Relaxed surfaces of CeThO4 (I41/amd)

Miller indices refer to the conventional cell with roughly a = 5.5 Å, c = 11.0 Å. A slab's termination, or an adsorbate's site, needn't be the most stable one. Unless it was free, the lattice is the bulk crystal's, which may come from another functional.

A (112) slab (8 Ce, 32 O and 8 Th atoms), relaxed in r2SCAN:
48
Lattice="6.7634 0 0 0 7.8106 0 0 0 26.8108" pbc="T T F"
O 1.663 1.012 7.906
O 5.044 2.894 7.906
O 1.723 4.836 7.888
O 5.105 6.88 7.888
Th 6.201 4.871 8.641
Th 2.82 6.845 8.641
Ce 6.197 0.983 8.666
Ce 2.816 2.922 8.666
O 3.939 0.989 9.45
O 0.557 2.916 9.45
O 3.951 4.876 9.472
O 0.57 6.839 9.472
O 6.209 0.954 10.993
O 2.827 2.951 10.993
O 6.192 4.898 10.993
O 2.81 6.818 10.993
Th 3.943 0.977 11.816
Th 0.561 2.928 11.816
Ce 3.948 4.882 11.799
Ce 0.567 6.834 11.799
O 1.683 0.951 12.618
O 5.064 2.954 12.618
O 1.697 4.909 12.584
O 5.079 6.807 12.584
O 3.938 1.003 14.227
O 0.556 2.902 14.227
O 3.952 4.857 14.192
O 0.571 6.859 14.192
Ce 1.687 0.977 15.012
Ce 5.068 2.929 15.012
Th 1.692 4.882 14.994
Th 5.074 6.834 14.994
O 6.206 0.993 15.818
O 2.825 2.912 15.818
O 6.189 4.859 15.817
O 2.808 6.857 15.817
O 1.684 0.971 17.339
O 5.065 2.934 17.339
O 1.696 4.894 17.361
O 5.078 6.822 17.361
Ce 6.201 4.889 18.144
Ce 2.819 6.827 18.144
Th 6.197 0.966 18.17
Th 2.815 2.939 18.17
O 3.912 0.931 18.922
O 0.53 2.975 18.922
O 3.973 4.917 18.905
O 0.591 6.799 18.905

A (111) slab (12 Ce, 48 O and 12 Th atoms), relaxed in r2SCAN:
72
Lattice="7.8106 0 0 -3.9053 11.714 0 0 0 26.7016" pbc="T T F"
O 4.857 7.867 7.933
O 0.96 7.989 7.886
Th 2.926 9.238 8.426
Ce -0.957 9.253 8.492
O -2.857 10.462 8.676
O 0.922 10.525 8.734
O -1 4.834 8.839
O 2.956 4.895 8.792
Th 0.966 6.106 9.275
Ce 4.876 6.116 9.284
O 4.937 1.725 9.708
O 0.92 1.773 9.684
O -0.981 7.449 9.752
O 2.912 7.465 9.781
Th 2.935 2.954 10.148
Ce -0.975 2.961 10.172
O 2.923 10.069 10.516
O 4.877 4.275 10.644
O -0.96 10.045 10.57
O 0.983 4.26 10.691
Th -2.928 11.433 10.891
Ce 0.984 11.463 10.863
O 2.954 0.948 11.414
O 6.818 0.946 11.447
O 0.987 6.803 11.556
O 4.853 6.842 11.558
Th -0.978 8.118 12.054
Ce 2.924 8.121 12.051
O 2.924 3.528 12.428
O -0.969 3.571 12.402
O 1.025 9.414 12.402
O -2.971 9.457 12.426
Ce 0.972 4.899 12.941
Th 4.878 4.894 12.946
O 1.022 0.349 13.292
O 4.846 0.355 13.275
O -0.94 6.151 13.426
O 2.883 6.157 13.409
Ce 2.934 1.607 13.761
Th 6.838 1.612 13.756
O 4.874 2.935 14.299
O 0.981 2.978 14.273
O -1.025 8.806 14.299
O 2.971 8.764 14.276
Th 0.978 10.102 14.648
Ce -2.924 10.099 14.65
O -0.987 11.417 15.146
O 2.958 11.378 15.144
O 0.952 5.558 15.287
O 4.898 5.56 15.254
Ce -0.984 6.757 15.838
Th 2.928 6.787 15.811
O 2.923 2.246 16.011
O 6.839 2.232 16.057
O 0.96 8.175 16.132
O 4.888 8.151 16.186
Ce 4.88 3.545 16.529
Th 0.971 3.552 16.553
O -2.912 10.755 16.92
O 0.981 10.771 16.949
O 2.985 4.733 17.017
O -1.032 4.781 16.994
Th 2.939 0.4 17.426
Ce 6.84 0.39 17.417
O 0.95 1.611 17.91
O 4.905 1.672 17.863
O -0.922 7.695 17.967
O 2.857 7.759 18.025
Ce 0.957 8.967 18.21
Th -2.926 8.983 18.276
O -0.96 10.231 18.816
O 2.953 10.353 18.768
